Relaxed structures: Pm-3m HoTl(100) on Pnma NiSi(001)

6 cells of HoTl(100) on 5 of NiSi(001), with [012] along [120]; the film is strained by +2.1% and −0.3% in the plane and −1.5% along its normal. The learned potential PET-MAD placed the film on the substrate, for up to three pairs of terminations. DFT then relaxed up to 6 Å on each side of the interface, with the rest of the substrate held and the rest of the film rigid, and the same atoms of each slab alone.

The interface (24 Ho, 50 Ni, 50 Si and 24 Tl atoms), relaxed in r2SCAN+rVV10:
148
Lattice="-6.657 5.109 0 -3.3285 -10.218 0 0 0 40.96" pbc="T T F"
Si -4.159 -9.282 6.789
Si -7.488 -4.173 6.789
Si -4.159 -4.173 6.789
Si -7.488 0.936 6.789
Si -4.159 0.936 6.789
Ni -5.825 -7.796 7.206
Ni -9.154 -2.687 7.206
Ni -5.825 -2.687 7.206
Ni -2.497 -2.687 7.206
Ni -5.825 2.421 7.206
Ni -9.153 -5.196 7.868
Ni -5.824 -5.196 7.868
Ni -2.496 -5.196 7.868
Ni -5.824 -0.087 7.868
Ni -2.496 -0.087 7.868
Si -7.489 -6.755 8.344
Si -4.161 -6.755 8.344
Si -7.489 -1.646 8.344
Si -4.161 -1.646 8.344
Si -0.832 -1.646 8.344
Si -9.153 -3.497 9.361
Si -5.825 -3.497 9.361
Si -2.496 -3.497 9.361
Si -5.825 1.612 9.361
Si -2.496 1.612 9.361
Ni -7.49 -5.085 9.916
Ni -4.161 -5.085 9.916
Ni -7.49 0.024 9.916
Ni -4.161 0.024 9.916
Ni -0.833 0.024 9.916
Ni -4.161 -7.619 10.576
Ni -7.489 -2.51 10.576
Ni -4.161 -2.51 10.576
Ni -0.832 -2.51 10.576
Ni -4.161 2.599 10.576
Si -5.824 -6.025 11.173
Si -2.496 -6.025 11.173
Si -5.824 -0.916 11.173
Si -2.496 -0.916 11.173
Si -5.824 4.193 11.173
Si -4.161 -9.304 12.088
Si -7.489 -4.195 12.088
Si -4.161 -4.195 12.088
Si -7.489 0.914 12.088
Si -4.161 0.914 12.088
Ni -5.825 -7.705 12.677
Ni -9.153 -2.595 12.677
Ni -5.825 -2.595 12.677
Ni -2.496 -2.595 12.677
Ni -5.825 2.513 12.677
Ni -9.153 -5.15 13.359
Ni -5.825 -5.15 13.359
Ni -2.496 -5.15 13.359
Ni -5.825 -0.041 13.359
Ni -2.496 -0.041 13.359
Si -7.489 -6.749 13.947
Si -4.161 -6.749 13.947
Si -7.489 -1.64 13.947
Si -4.161 -1.64 13.947
Si -0.832 -1.64 13.947
Si -2.496 -3.475 14.847
Si -9.159 -3.484 14.865
Si -5.824 -3.49 14.914
Si -2.481 1.629 14.884
Si -5.817 1.655 14.869
Ni -7.509 0.043 15.372
Ni -7.483 -5.097 15.511
Ni -4.149 -5.091 15.504
Ni -0.784 0.03 15.512
Ni -4.178 0.058 15.456
Ni -7.547 -2.542 16.135
Ni -4.108 -2.54 16.097
Ni -0.843 -2.463 16.111
Ni -4.162 -7.648 16.15
Ni -4.134 2.586 16.169
Si -5.849 -0.968 16.643
Si -2.529 -0.878 16.72
Si -5.791 -6.062 16.81
Si -2.49 -6.071 16.811
Si -5.781 4.163 16.842
Si -7.498 0.926 17.464
Si -4.143 -9.377 17.749
Si -4.08 -4.218 17.783
Si -7.577 -4.094 17.764
Si -4.224 0.972 17.754
Ni -5.782 -2.695 18.047
Ni -2.513 -2.575 18.197
Ni -5.567 -7.667 18.44
Ni -2.766 -7.714 18.396
Ni -5.925 2.474 18.359
Ni -6.042 -0.142 18.762
Ni -5.884 -5.114 18.903
Ni -2.205 -5.109 18.914
Ni -2.608 -0.067 18.873
Ni -9.021 -5.211 19.05
Si -4.355 -1.55 19.294
Si -7.431 -6.873 19.439
Si -0.968 -1.406 19.494
Si -3.967 -6.211 19.785
Si -7.244 1.198 20.094
Ho -7.391 -2.146 20.213
Ho -4.207 -8.932 20.787
Ho -4.385 0.685 20.922
Ho -3.249 -3.438 20.991
Ho -6.194 -5.439 21.531
Ho -6.036 3.374 21.645
Tl -3.485 -6.162 22.924
Tl -5.51 -2.491 22.884
Tl -8.533 -4.03 22.988
Tl -7.112 0.669 23.021
Tl -2.091 -0.966 23.084
Tl -3.54 2.44 23.398
Ho -2.916 -3.537 24.784
Ho -4.39 -8.63 24.872
Ho -4.55 -0.159 24.86
Ho -6.155 -5.128 24.961
Ho -7.817 -1.731 24.963
Ho -6.196 3.306 25.009
Tl -3.666 -6.059 26.779
Tl -8.659 -4.356 26.779
Tl -5.331 -2.653 26.779
Tl -2.002 -0.95 26.779
Tl -6.995 0.753 26.779
Tl -3.666 2.456 26.779
Ho -4.498 -8.613 28.616
Ho -6.163 -5.207 28.616
Ho -2.834 -3.504 28.616
Ho -7.827 -1.801 28.616
Ho -4.498 -0.098 28.616
Ho -6.163 3.308 28.616
Tl -3.662 -6.053 30.532
Tl -8.655 -4.35 30.532
Tl -5.327 -2.648 30.532
Tl -1.998 -0.944 30.532
Tl -6.991 0.758 30.532
Tl -3.662 2.462 30.532
Ho -4.498 -8.615 32.362
Ho -6.163 -5.209 32.362
Ho -2.834 -3.506 32.362
Ho -7.827 -1.803 32.362
Ho -4.498 -0.1 32.362
Ho -6.163 3.306 32.362
Tl -3.664 -6.065 34.067
Tl -8.657 -4.362 34.067
Tl -5.329 -2.659 34.067
Tl -2 -0.956 34.067
Tl -6.993 0.747 34.067
Tl -3.664 2.45 34.067

The strained slab of Pm-3m HoTl(100) alone (24 Ho and 24 Tl atoms), relaxed in r2SCAN+rVV10:
48
Lattice="-6.657 5.109 0 -3.3285 -10.218 0 0 0 25.92" pbc="T T F"
Ho -4.54 -8.61 6.718
Ho -6.204 -5.204 6.718
Ho -2.876 -3.501 6.718
Ho -7.869 -1.798 6.718
Ho -4.54 -0.095 6.718
Ho -6.204 3.311 6.718
Tl -3.708 -6.056 8.341
Tl -8.701 -4.352 8.341
Tl -5.372 -2.649 8.341
Tl -2.043 -0.947 8.341
Tl -7.036 0.756 8.341
Tl -3.708 2.459 8.341
Ho -4.54 -8.61 10.284
Ho -6.204 -5.204 10.284
Ho -2.876 -3.501 10.284
Ho -7.868 -1.798 10.284
Ho -4.54 -0.095 10.284
Ho -6.204 3.311 10.284
Tl -3.708 -6.054 12.102
Tl -8.7 -4.351 12.102
Tl -5.372 -2.648 12.102
Tl -2.043 -0.945 12.102
Tl -7.036 0.758 12.102
Tl -3.708 2.461 12.102
Ho -4.54 -8.609 13.939
Ho -6.204 -5.203 13.939
Ho -2.876 -3.5 13.939
Ho -7.868 -1.797 13.939
Ho -4.54 -0.094 13.939
Ho -6.204 3.312 13.939
Tl -3.704 -6.049 15.855
Tl -8.697 -4.346 15.855
Tl -5.368 -2.643 15.855
Tl -2.039 -0.94 15.855
Tl -7.032 0.763 15.855
Tl -3.704 2.466 15.855
Ho -4.54 -8.611 17.685
Ho -6.204 -5.205 17.685
Ho -2.875 -3.502 17.685
Ho -7.868 -1.799 17.685
Ho -4.54 -0.096 17.685
Ho -6.204 3.31 17.685
Tl -3.706 -6.061 19.391
Tl -8.698 -4.358 19.391
Tl -5.37 -2.655 19.391
Tl -2.041 -0.952 19.391
Tl -7.034 0.751 19.391
Tl -3.705 2.454 19.391
